Relaxed structures: amorphous SiO2/HfO2 with an oxide layer of 75% Mo and 25% Al

Each slab has the added oxide between SiO2 below and HfO2 above. Learned potentials melted, quenched and relaxed it. DFT then relaxed only its middle, for up to 12 steps.

A slab (Al2Hf24Mo6O117Si24), relaxed in r2SCAN:
173
Lattice="10.5 0 0 0 10.5 0 0 0 30" pbc="T T F"
O 3.003 5.303 5.068
O 2.218 7.992 5.101
O 0.328 6.162 5.301
O 0.389 10.054 5.338
O 3.007 0.001 5.631
O 3.948 2.685 5.622
Si 1.937 6.441 5.606
O 8.006 0.011 5.759
O 5.602 4.932 5.848
O 9.13 8.247 5.827
Si 4.059 4.326 5.914
Si 1.809 9.397 5.864
O 8.254 5.712 6.066
Si 9.46 9.825 6.122
Si 9.542 6.713 6.179
Si 3.913 1.186 6.341
O 5.473 0.71 6.497
Si 6.841 5.403 6.846
Si 6.946 0.243 7.003
O 2.064 6.485 7.231
O 3.537 4.511 7.395
O 1.465 8.93 7.426
O 9.767 10.467 7.612
O 6.519 6.773 7.669
O 10.076 6.903 7.706
O 3.166 1.264 7.786
O 7.048 4.171 7.901
O 6.835 9.361 7.873
O 7.665 1.368 7.954
Si 1.074 7.456 8.067
Si 9.141 1.09 8.628
Si 6.793 7.977 8.728
O 10.055 2.446 8.864
Si 3.894 4.274 8.952
Si 3.148 1.494 9.334
O 4.211 2.733 9.445
O 5.208 5.038 9.429
Si 6.673 4.387 9.523
O 5.35 8.299 9.485
O 1.26 7.13 9.64
O 2.714 4.922 9.723
O 7.984 8.178 9.813
O 3.489 10.499 9.828
O 1.8 2.104 9.881
O 9.023 0.22 10.024
O 0.314 4.565 10.085
Si 0.461 2.949 10.181
Si 4.774 9.608 10.242
O 5.946 0.296 10.303
O 6.672 2.946 10.338
O 7.411 5.538 10.417
Si 1.483 5.677 10.383
Si 8.649 9.326 10.791
Si 5.95 1.705 11.105
O 9.861 8.59 11.573
O 4.183 8.996 11.61
O 0.349 2.598 11.768
O 4.516 1.7 11.892
O 1.871 5.817 11.9
Si 7.127 6.067 11.988
O 7.609 9.754 11.997
O 6.09 7.319 12.311
O 6.91 1.68 12.526
O 8.594 6.491 12.531
O 6.405 4.808 12.68
Si 9.65 7.681 12.942
Si 4.83 8.184 12.868
O 9.389 0.918 12.95
O 8.847 3.569 13.003
Si 7.888 0.38 13.118
Si 9.954 2.437 13.1
O 2.364 0.363 13.243
Al 7.185 3.417 13.246
Mo 4.024 0.619 13.417
Al 2.095 6.57 13.398
O 0.531 7.256 13.623
O 3.692 7.327 13.632
O 5.136 9.58 13.739
O 8.879 8.566 14.044
O 7.609 0.241 14.692
O 4.216 1.743 14.655
O 10.455 2.509 14.684
O 2.421 5.427 14.813
O 6.864 3.158 14.923
O 5.005 4.76 15.485
O 0.283 9.581 15.607
O 3.12 9.908 15.627
O 6.672 8.303 15.695
Hf 8.651 9.408 15.757
Mo 3.67 5.681 16.056
Mo 1.676 10.265 16.433
O 9.353 7.279 16.503
Hf 10.078 2.504 16.586
Mo 6.48 3.433 16.651
O 1.614 6.898 16.79
O 4.621 7.148 16.841
O 1.38 1.517 16.897
O 9.179 0.643 17.047
O 5.401 2.212 17.104
O 10.468 4.522 17.094
O 8.157 3.032 17.22
Mo 0.077 6.335 17.316
Mo 6.027 8.419 17.296
O 3.402 4.823 17.578
O 7.683 9.256 17.745
O 5.07 9.846 17.736
O 6.164 4.824 17.829
O 1.791 9.588 18.096
O 6.219 7.305 18.908
Hf 8.423 0.47 18.965
O 10.372 6.84 19.045
Hf 4.785 5.71 19.073
O 6.725 1.742 19.23
O 10.155 1.852 19.156
O 3.241 6.884 19.183
O 3.145 1.326 19.428
Hf 1.2 0.387 19.589
Hf 5.079 0.455 19.577
O 9.838 9.778 19.762
O 6.96 9.928 20.091
O 4.773 4.042 20.279
O 1.448 3.925 20.459
O 8.423 4.125 20.569
O 4.591 9.311 20.579
Hf 10.302 7.986 20.706
O 1.574 9.296 20.727
Hf 3.086 2.888 20.768
Hf 6.84 2.966 20.796
Hf 10.128 3.087 20.789
Hf 3.082 7.929 20.78
Hf 6.548 8.137 20.778
O 8.426 1.642 21.24
O 4.969 6.761 21.193
O 8.389 7.331 21.16
O 1.327 1.543 21.291
O 4.993 1.634 21.275
O 1.374 6.839 21.325
O 3.156 2.792 22.903
O 6.653 2.793 22.9
O 10.155 2.795 22.9
O 3.157 8.04 22.887
O 6.66 8.044 22.886
O 10.163 8.041 22.884
O 3.158 0.265 23.091
O 6.657 0.267 23.094
O 10.16 0.267 23.088
O 3.16 5.511 23.086
O 6.658 5.514 23.079
O 10.158 5.513 23.084
Hf 1.408 1.381 23.382
Hf 4.907 1.382 23.387
Hf 8.409 1.382 23.384
Hf 1.41 6.628 23.367
Hf 4.909 6.63 23.365
Hf 8.409 6.631 23.365
Hf 3.159 4.046 24.485
Hf 6.658 4.049 24.48
Hf 10.156 4.047 24.482
Hf 3.158 9.289 24.474
Hf 6.659 9.291 24.476
Hf 10.16 9.29 24.472
O 1.408 7.992 24.842
O 4.912 7.997 24.838
O 8.411 7.998 24.838
O 1.404 2.748 24.857
O 4.91 2.751 24.86
O 8.406 2.753 24.856
O 1.409 5.19 24.9
O 4.91 5.195 24.901
O 8.405 5.196 24.899
O 1.408 10.434 24.904
O 4.905 10.438 24.909
O 8.411 10.439 24.904

A slab (Al2Hf24Mo6O117Si24), relaxed in r2SCAN:
173
Lattice="10.5 0 0 0 10.5 0 0 0 30" pbc="T T F"
O 2.867 2.865 5.246
O 5.545 3.432 5.213
O 0.218 3.483 5.208
O 0.972 0.906 5.345
O 7.656 1.917 5.282
O 0.403 8.743 5.402
O 8.999 10.304 5.401
O 10.279 6.094 5.519
O 8.203 4.44 5.617
Si 1.363 2.436 5.735
Si 7.058 3.302 5.83
O 2.228 7.192 5.931
Si 0.024 10.211 5.923
Si 9.795 4.607 5.969
Si 7.805 0.562 6.146
Si 4.264 2.882 6.092
Si 0.621 7.326 6.142
O 6.435 10.212 6.142
O 4.045 9.175 6.392
O 4.459 1.349 6.621
Si 3.308 7.849 6.94
Si 5.028 10.358 6.925
O 4.31 6.599 7.23
O 4.238 3.925 7.35
O 1.403 2.57 7.356
O 6.815 3.069 7.401
O 10.083 4.404 7.58
O 0.079 10.281 7.56
O 8.265 0.832 7.691
O 0.199 7.421 7.726
O 2.075 5.135 7.761
Si 3.682 5.298 7.983
Si 1.043 3.939 8.156
O 2.537 8.238 8.329
O 5.268 10.115 8.504
Si 9.358 0.05 8.613
O 8.666 9.032 8.556
Si 9.64 7.796 8.857
Si 6.628 3.223 9.052
O 8.763 6.501 9.131
O 6.755 4.822 9.356
O 3.807 5.929 9.495
O 5.142 2.766 9.689
O 1.054 3.742 9.707
Si 3.26 7.495 9.698
O 7.759 2.498 9.966
Si 7.996 5.528 10.137
Si 5.212 9.904 10.093
O 9.412 0.406 10.15
O 10.461 8.336 10.176
O 4.441 8.462 10.278
O 9.029 4.471 10.744
O 6.726 10.062 10.682
O 4.29 0.539 10.801
O 2.173 7.192 10.874
Si 4.303 2.151 10.974
Si 8.187 0.037 11.242
O 2.731 2.583 11.234
Si 1.268 3.362 11.242
O 7.334 6.528 11.268
Si 8.659 2.915 11.397
O 10.377 2.689 11.742
Si 10.102 8.39 11.735
Si 1.457 6.346 12.033
O 8.725 9.163 12.009
O 8.249 1.363 12.121
O 1.581 4.764 12.075
O 10.414 6.854 12.226
O 5.123 2.524 12.344
O 7.604 3.667 12.507
O 0.706 9.186 12.725
Mo 6.514 6.557 12.928
Si 6.136 3.518 13.097
O 5.451 5.013 13.103
O 5.513 7.912 13.082
O 2.254 7.04 13.389
O 3.062 9.795 14.006
Mo 1.751 8.609 14.114
O 7.664 6.605 14.168
O 6.303 3.171 14.709
O 0.888 0.073 15.226
O 0.269 7.768 15.187
O 4.356 1.635 15.508
O 6.387 8.535 15.626
Hf 2.999 0.347 15.831
O 2.39 8.468 15.952
O 6.716 0.94 16.346
O 1.836 2.174 16.302
Mo 5.915 2.41 16.314
O 1.887 5.559 16.31
O 9.684 2.175 16.627
Mo 1.079 7.113 16.729
Mo 0.28 0.784 16.778
Mo 5.678 8.518 17.125
O 4.429 9.934 17.112
O 9.677 9.969 17.215
Hf 2.221 3.79 17.289
O 4.881 6.922 17.295
O 7.129 3.337 17.376
O 4.199 3.363 17.366
O 10.082 6.638 17.535
O 2.001 0.144 17.666
O 1.919 7.58 18.351
O 7.035 8.818 18.353
Hf 8.867 3.079 18.465
O 0.547 4.048 18.486
O 7.925 1.268 18.802
O 5.265 1.543 18.798
O 10.428 1.331 18.868
O 8.525 5.032 19.019
Hf 3.852 0.037 19.081
O 5.416 4.892 19.082
Al 4.395 3.223 19.202
O 2.951 4.585 19.201
Hf 4.041 6.449 19.247
O 4.571 8.5 19.242
Hf 9.082 10.178 19.239
Al 9.193 6.666 19.271
O 9.915 8.318 19.314
O 2.909 1.991 19.57
O 7.688 6.952 20.245
Hf 1.221 4.836 20.316
Hf 1.213 8.259 20.292
O 2.333 9.954 20.287
Hf 1.229 1.303 20.408
Hf 6.597 1.446 20.36
O 7.801 3.14 20.387
Hf 6.877 4.981 20.376
Hf 6.331 8.496 20.385
O 2.466 6.652 20.599
O 7.643 10.055 20.647
O 10.419 6.357 20.653
O 5.119 10.329 20.806
O 0.328 3.109 20.911
O 5.206 3.091 20.855
O 5.257 6.654 20.874
O 10.413 10.198 20.867
O 1.147 1.379 22.495
O 6.396 1.378 22.493
O 1.149 4.879 22.496
O 6.399 4.88 22.495
O 1.149 8.378 22.494
O 6.399 8.378 22.495
O 3.87 1.377 22.689
O 9.12 1.376 22.688
O 3.869 4.875 22.69
O 9.121 4.875 22.69
O 3.871 8.374 22.69
O 9.12 8.375 22.69
Hf 4.984 3.125 22.978
Hf 10.235 3.125 22.978
Hf 4.985 6.625 22.979
Hf 10.234 6.626 22.978
Hf 4.983 10.126 22.977
Hf 10.234 10.126 22.977
Hf 2.398 1.374 24.078
Hf 7.647 1.374 24.078
Hf 2.398 4.874 24.081
Hf 7.649 4.874 24.08
Hf 2.399 8.372 24.08
Hf 7.648 8.373 24.078
O 1.102 3.128 24.452
O 3.544 3.124 24.504
O 6.353 3.128 24.45
O 8.794 3.124 24.503
O 1.102 6.629 24.454
O 3.543 6.622 24.503
O 6.351 6.628 24.454
O 8.793 6.623 24.502
O 1.102 10.128 24.451
O 3.544 10.124 24.5
O 6.352 10.129 24.451
O 8.794 10.123 24.501

A slab (Al2Hf24Mo6O117Si24), relaxed in r2SCAN:
173
Lattice="10.5 0 0 0 10.5 0 0 0 30" pbc="T T F"
O 1.528 5.65 5.191
O 10.086 7.745 5.29
O 4.692 8.739 5.331
O 2.846 0.21 5.439
O 2.357 2.89 5.392
O 7.409 8.107 5.378
O 0.362 1.265 5.466
O 3.949 4.829 5.815
O 2.122 8.178 5.81
Si 2.369 4.428 5.945
Si 0.961 7.053 5.872
O 8.904 10.155 5.859
Si 1.901 1.433 5.954
Si 8.849 8.543 6.011
Si 3.306 9.261 6.038
O 8.444 2.309 6.091
O 6.804 4.389 6.104
Si 5.981 8.136 6.142
Si 9.491 1.085 6.311
Si 5.364 5.053 6.585
O 5.612 6.641 6.625
Si 8.04 3.655 6.915
O 9.398 4.539 7.166
O 1.598 4.3 7.401
O 0.579 6.617 7.389
O 6.166 9.104 7.449
O 1.927 1.31 7.587
O 8.875 8.168 7.585
O 3.611 9.394 7.637
O 9.86 1.13 7.898
Si 0.256 5.11 7.904
O 5.057 4.369 8.016
O 7.438 3.297 8.392
Si 4.966 9.235 8.528
Si 0.757 1.27 8.703
Si 6.085 3.748 9.12
Si 8.414 8.092 9.067
O 0.03 5.313 9.493
O 0.879 2.589 9.618
O 7.458 7.019 9.628
O 4.287 8.101 9.561
O 5.701 10.226 9.588
O 0.94 10.482 9.615
O 5.594 2.51 9.97
O 9.071 9.113 9.996
O 6.388 4.851 10.213
O 2.131 6.617 10.195
Si 3.118 7.818 10.716
O 3.329 2.922 10.801
Si 0.946 5.687 10.835
Si 1.748 2.785 10.999
Si 7.158 5.99 10.966
O 2.307 9.164 11.202
Si 5.986 10.339 11.222
Si 1.223 10.368 11.218
Si 4.767 2.489 11.377
O 1.277 4.247 11.522
O 7.593 10.498 11.513
O 8.556 5.622 11.636
Si 8.867 9.508 11.616
O 5.031 0.971 11.825
O 1.621 1.352 11.778
O 5.592 8.994 11.924
O 10.288 10.138 11.937
O 0.276 6.618 11.986
O 3.768 7.204 12.049
O 6.243 6.582 12.076
O 8.634 8.136 12.408
O 5.195 3.425 12.605
Si 9.304 6.652 12.695
Si 5.195 7.631 12.677
O 3.698 9.728 13.889
O 7.069 4.827 13.997
O 6.867 1.858 14.208
O 9.156 6.261 14.235
O 5.329 7.692 14.246
Mo 6.073 3.335 14.341
O 0.413 9.017 14.255
O 1.234 4.866 14.831
O 3.055 7.127 14.848
Mo 4.006 8.795 15.261
O 4.726 3.292 15.51
Mo 8.119 5.4 15.656
O 1.08 0.638 15.849
Mo 1.882 6.102 15.798
O 3.98 0.63 15.897
Mo 0.686 9.398 15.879
O 7.32 3.729 16.079
O 0.63 7.249 16.262
O 7.089 6.597 16.39
O 5.419 9.007 16.386
O 2.565 9.045 16.501
O 9.566 2.169 16.715
O 9.361 5.077 16.821
O 9.669 9.489 16.783
Mo 4.276 1.859 17.009
O 2.509 2.604 17.129
O 6.097 1.778 17.169
Al 0.725 1.873 17.173
O 2.785 5.415 17.182
Al 7.934 2.108 17.27
Hf 6.074 7.903 17.979
O 8.177 0.727 18.543
O 5.14 6.151 18.467
O 0.864 0.605 18.577
O 3.939 0.775 18.559
O 0.643 3.146 18.609
O 7.949 8.396 18.551
O 7.79 3.234 18.686
O 4.413 3.419 18.68
O 4.206 8.49 18.696
Hf 2.408 4.231 18.835
O 0.867 8.553 18.768
O 0.745 5.619 18.88
O 7.834 5.719 18.939
Hf 9.515 9.637 18.902
Hf 9.536 4.458 19.104
Hf 2.584 9.597 19.081
Hf 6.148 4.47 19.166
O 6.126 8.016 20.171
Hf 7.758 1.684 20.29
Hf 0.749 1.771 20.302
Hf 4.409 1.794 20.327
Hf 4.323 7.04 20.281
Hf 0.841 7.074 20.259
O 2.526 2.821 20.368
Hf 7.923 7.126 20.358
O 9.536 2.932 20.516
O 6.094 2.955 20.543
O 2.784 5.556 20.472
O 9.612 8.208 20.481
O 2.582 8.141 20.577
O 2.562 0.31 20.73
O 9.596 0.347 20.693
O 6.049 0.487 20.733
O 5.975 5.568 20.82
O 9.59 5.654 20.781
O 0.829 1.503 22.4
O 4.33 1.501 22.402
O 7.832 1.504 22.401
O 0.832 6.751 22.399
O 4.331 6.752 22.397
O 7.83 6.754 22.399
O 0.835 4.225 22.596
O 4.333 4.225 22.596
O 7.832 4.226 22.595
O 0.837 9.476 22.597
O 4.333 9.475 22.597
O 7.832 9.477 22.596
Hf 2.585 0.09 22.887
Hf 6.083 0.09 22.886
Hf 9.584 0.09 22.884
Hf 2.583 5.34 22.883
Hf 6.083 5.34 22.883
Hf 9.583 5.34 22.882
Hf 0.833 2.753 23.984
Hf 4.333 2.755 23.986
Hf 7.833 2.755 23.984
Hf 0.834 8.003 23.983
Hf 4.332 8.002 23.984
Hf 7.832 8.004 23.983
O 2.581 1.462 24.356
O 6.083 1.462 24.356
O 9.583 1.458 24.356
O 2.583 3.903 24.413
O 6.083 3.902 24.41
O 9.583 3.899 24.407
O 2.585 6.711 24.353
O 6.081 6.71 24.354
O 9.582 6.708 24.354
O 9.583 9.148 24.407
O 2.583 9.152 24.415
O 6.083 9.151 24.412

A slab (Al2Hf24Mo6O117Si24), relaxed in r2SCAN:
173
Lattice="10.5 0 0 0 10.5 0 0 0 30" pbc="T T F"
O 2.196 9.582 5.059
O 3.457 1.497 5.198
O 4.907 9.695 5.218
O 2.229 6.995 5.344
O 3.56 4.339 5.441
O 10.252 8.343 5.574
Si 3.481 10.419 5.629
Si 1.383 8.343 5.778
O 7.583 8.795 5.829
Si 3.714 2.834 6.128
Si 2.72 5.62 6.108
O 10.402 2.577 6.339
Si 6.082 9.27 6.294
O 9.355 0.16 6.414
O 1.267 4.969 6.429
Si 9.071 9.065 6.485
O 5.261 2.635 6.649
O 6.335 0.138 7.109
Si 0.986 3.529 7.103
Si 9.438 1.567 7.195
O 2.467 2.821 7.225
O 5.471 8.047 7.158
O 7.912 2.169 7.348
O 3.37 10.364 7.27
O 3.667 6.087 7.354
O 1.453 8.596 7.384
Si 6.341 1.71 7.465
O 9.073 8.654 8.074
Si 4.519 7.212 8.167
Si 2.511 9.425 8.288
O 0.241 3.894 8.476
O 10.253 1.353 8.589
O 9.43 6.233 8.815
O 3.45 8.221 8.878
O 5.98 1.672 9.03
O 5.356 6.348 9.237
Si 8.976 7.724 9.368
O 1.846 10.365 9.377
Si 10.277 5.01 9.563
Si 0.854 1.077 9.728
O 8.016 0.129 10.139
O 1.128 5.621 10.191
O 7.56 7.775 10.185
Si 6.83 1.264 10.338
O 1.636 2.339 10.329
O 9.868 8.62 10.444
Si 5.006 5.801 10.73
O 7.538 2.639 10.756
O 9.414 4.407 10.819
O 0.015 0.558 11.014
O 3.498 6.304 11.018
Si 9.249 10.027 11.001
O 5.195 4.259 11.079
O 5.814 0.638 11.394
Si 2.135 5.608 11.466
Si 2.22 2.533 11.849
Si 8.425 3.507 11.773
O 5.987 6.556 11.784
Si 7.228 7.554 11.787
O 3.449 1.525 12.01
O 2.443 4.111 12.007
O 8.606 7.039 12.441
Si 4.886 1.114 12.635
O 1.444 6.469 12.632
O 9.022 10.121 12.609
O 9.22 2.405 12.651
Al 5.708 3.994 12.747
O 6.721 8.783 12.727
O 7.48 4.32 12.808
O 1.187 2.099 13.03
Mo 10.229 0.961 13.329
O 5.51 2.385 13.342
Hf 10.233 6.751 13.463
O 4.766 10.307 13.607
O 4.808 5.058 13.816
O 0.917 10.127 13.826
Si 5.77 9.108 14.005
O 9.736 4.983 14.212
O 4.958 7.743 14.409
Si 5.267 6.207 14.779
O 9.625 0.99 14.949
O 10.421 7.83 15.017
O 6.882 6.049 15.064
Mo 8.234 4.787 15.245
O 6.593 9.546 15.356
O 7.714 3.211 15.464
Hf 0.251 9.643 15.69
O 4.523 5.945 16.262
O 8.94 9.393 16.62
O 8.927 5.284 16.789
O 0.264 3.587 16.863
O 1.793 9.29 16.877
Mo 7.231 9.37 17.141
O 0.347 0.9 17.186
O 1.815 5.731 17.262
O 6.752 7.79 17.448
O 3.393 1.391 17.684
Al 0.022 5.314 17.705
Mo 3.486 5.933 17.731
O 5.911 0.074 17.819
Mo 10.361 2.4 18.123
O 5.846 2.802 18.239
O 10.234 6.903 18.359
Hf 1.919 10.471 18.382
Mo 4.912 1.454 18.646
O 8.672 2.375 18.598
O 3.752 7.425 18.634
O 3.932 4.64 18.827
O 8.102 9.592 19.003
O 0.209 4.245 19.169
O 0.848 1.671 19.506
O 3.604 10.025 19.496
O 0.513 9.533 19.626
Hf 9.477 7.998 19.714
O 7.521 4.609 19.795
O 4.02 2.178 20.205
O 6.235 0.985 20.305
O 7.491 7.683 20.389
Hf 7.569 2.727 20.498
Hf 3.845 7.651 20.733
O 2.601 6.066 20.776
Hf 7.335 9.827 20.884
O 8.749 1.073 21.039
Hf 3.948 4.385 20.983
O 9.602 6.372 21.039
Hf 0.397 4.838 21.073
O 5.245 6.143 21.083
Hf 0.126 0.295 21.179
Hf 7.317 5.88 21.186
Hf 3.724 0.37 21.295
O 5.447 9.051 21.498
O 1.971 0.946 21.63
O 5.854 3.553 21.572
O 9.253 3.637 21.563
O 2.144 3.723 21.602
O 2.539 8.836 21.603
O 9.288 9.139 21.559
O 0.446 4.891 23.205
O 3.945 4.889 23.207
O 7.448 4.891 23.206
O 0.446 10.139 23.188
O 3.942 10.138 23.187
O 7.445 10.138 23.189
O 0.448 2.368 23.396
O 3.95 2.365 23.396
O 7.449 2.367 23.397
O 0.446 7.612 23.388
O 3.947 7.613 23.39
O 7.447 7.612 23.389
Hf 2.199 3.482 23.692
Hf 5.698 3.481 23.693
Hf 9.198 3.483 23.692
Hf 2.197 8.73 23.672
Hf 5.697 8.729 23.672
Hf 9.197 8.728 23.672
Hf 0.448 0.893 24.775
Hf 3.948 0.891 24.775
Hf 7.449 0.893 24.776
Hf 0.447 6.149 24.785
Hf 3.947 6.15 24.786
Hf 7.446 6.149 24.786
O 2.198 10.104 25.14
O 5.696 10.104 25.139
O 9.2 10.102 25.14
O 2.199 2.043 25.212
O 5.7 2.042 25.214
O 9.198 2.041 25.214
O 2.195 4.857 25.161
O 5.697 4.857 25.16
O 9.196 4.857 25.161
O 2.196 7.299 25.205
O 5.697 7.299 25.207
O 9.197 7.298 25.207

A slab (Al2Hf24Mo6O117Si24), relaxed in r2SCAN:
173
Lattice="10.5 0 0 0 10.5 0 0 0 30" pbc="T T F"
O 2.8 1.732 5.029
O 3.78 4.45 5.122
O 2.109 9.531 5.261
O 5.702 6.305 5.377
O 2.849 6.98 5.454
Si 3.501 2.99 5.811
Si 4.111 5.93 5.773
O 8.087 7.658 5.847
Si 2.239 0.499 5.96
Si 1.842 8.138 6.103
O 8.111 5.045 6.25
Si 7.133 6.383 6.249
O 0.204 7.961 6.159
O 4.866 2.257 6.301
O 0.777 1.049 6.386
O 9.102 10.183 6.364
Si 9.228 8.556 6.617
O 8.94 2.442 6.674
Si 9.775 1.052 6.974
O 2.535 3.349 7.076
O 3.264 0.193 7.241
Si 8.142 3.76 7.275
O 4.159 5.885 7.397
O 6.579 3.515 7.553
O 2.259 8.384 7.672
Si 5.511 2.351 7.775
O 6.653 6.576 7.791
O 4.837 8.443 7.805
Si 3.508 9.333 8.135
Si 5.133 6.892 8.24
O 8.918 8.432 8.207
O 6.283 1.079 8.421
O 9.939 0.973 8.594
Si 2.794 3.078 8.645
O 4.367 2.756 8.844
O 8.663 4.085 8.786
O 1.875 1.779 9.234
O 2.306 4.42 9.424
Si 9.264 9.147 9.658
O 3.675 9.647 9.729
Si 0.55 0.935 9.757
O 4.955 6.447 9.774
Si 6.927 0.837 9.903
O 7.999 10.143 9.916
O 0.298 9.801 9.966
Si 8.066 3.733 10.246
O 7.675 2.182 10.327
O 6.718 4.573 10.519
O 9.151 8.01 10.802
O 5.649 0.548 10.863
Si 5.387 5.378 10.931
Si 2.491 4.735 11.012
Si 4.664 9.777 11.044
O 0.045 1.639 11.13
O 9.336 4.01 11.23
O 4.068 4.501 11.276
O 5.71 8.549 11.289
O 1.996 6.178 11.595
Si 0.028 3.093 11.824
O 1.54 3.663 11.753
O 5.731 6.137 12.3
Si 9.156 8.152 12.416
O 3.729 9.858 12.376
Si 6.125 7.663 12.599
O 10.425 7.271 12.948
O 9.293 9.693 12.919
O 7.367 2.493 13.047
Si 1.445 6.723 13.042
O 7.7 7.668 12.954
O 4.647 2.443 13.221
O 10.294 3.102 13.444
O 2.479 7.843 13.589
Si 3.703 8.909 13.706
O 5.159 8.172 13.796
Mo 6.07 2.344 14.122
O 1.414 5.443 14.102
O 1.102 10.422 14.402
Mo 9.931 10.248 14.633
Mo 0.829 3.788 14.81
O 6.128 0.666 14.902
O 1.929 2.517 15.056
O 3.636 9.728 15.125
O 6.123 3.88 15.276
O 9.296 1.245 15.474
O 9.68 8.93 15.659
Al 4.837 0.322 16.022
O 10.108 3.848 16.057
O 4.305 1.889 16.547
O 3.302 7.262 16.465
O 2.122 4.358 16.634
Al 3.138 8.991 16.763
O 7.274 2.346 17.147
Mo 6.326 3.887 17.114
Hf 9.359 2.226 17.304
Mo 2.251 6.058 17.314
O 0.71 6.69 17.274
O 1.609 9.515 17.292
O 7.539 5.073 17.436
O 4.574 9.808 17.436
Hf 2.741 2.488 17.545
O 0.869 1.777 17.604
O 4.684 4.538 17.574
O 9.286 0.519 18.316
Hf 0.798 10.442 18.77
O 2.866 0.845 19.039
O 2.812 5.975 18.996
O 9.298 3.337 19.052
O 3.07 3.385 19.306
O 6.262 3.58 19.259
O 6.339 0.848 19.372
O 9.642 6.137 19.401
O 3.109 8.55 19.351
O 6.41 8.877 19.395
O 6.197 6.092 19.534
O 9.955 9.058 19.617
Hf 4.654 10.201 19.571
Hf 4.538 4.938 19.723
Hf 8.036 5.079 19.668
Hf 8.035 10.152 19.722
O 0.803 1.215 20.494
Hf 9.761 7.469 20.831
Hf 2.635 2.188 20.862
Hf 6.323 2.29 20.851
Hf 9.864 2.596 20.888
Hf 6.261 7.589 20.92
Mo 2.703 7.756 20.91
O 8.247 1.235 20.96
O 4.498 1.254 20.997
O 1.284 6.695 20.984
O 4.256 6.585 21.07
O 7.996 6.469 21.221
O 8.086 3.792 21.322
O 4.63 9.063 21.337
O 1.114 3.589 21.374
O 4.724 3.799 21.357
O 8.073 8.951 21.367
O 1.596 9.171 21.367
O 2.885 2.595 23
O 6.385 2.594 23.002
O 9.884 2.596 23.004
O 2.885 7.843 23.001
O 6.384 7.844 23.002
O 9.884 7.845 23
O 2.885 5.122 23.198
O 6.386 5.121 23.198
O 9.886 5.123 23.194
O 2.885 10.371 23.196
O 6.385 10.372 23.198
O 9.885 10.372 23.197
Hf 1.134 4.009 23.486
Hf 4.635 4.009 23.486
Hf 8.136 4.009 23.485
Hf 1.134 9.259 23.483
Hf 4.635 9.258 23.485
Hf 8.134 9.26 23.485
Hf 2.885 1.345 24.584
Hf 6.385 1.346 24.586
Hf 9.885 1.345 24.586
Hf 2.885 6.595 24.585
Hf 6.387 6.594 24.585
Hf 9.886 6.594 24.584
O 1.134 0.198 25.008
O 4.635 0.199 25.01
O 8.136 0.2 25.01
O 1.138 2.639 24.958
O 4.631 2.64 24.959
O 8.132 2.641 24.96
O 1.134 5.449 25.01
O 4.636 5.449 25.01
O 8.138 5.448 25.01
O 1.133 7.889 24.956
O 4.635 7.889 24.958
O 8.134 7.889 24.958
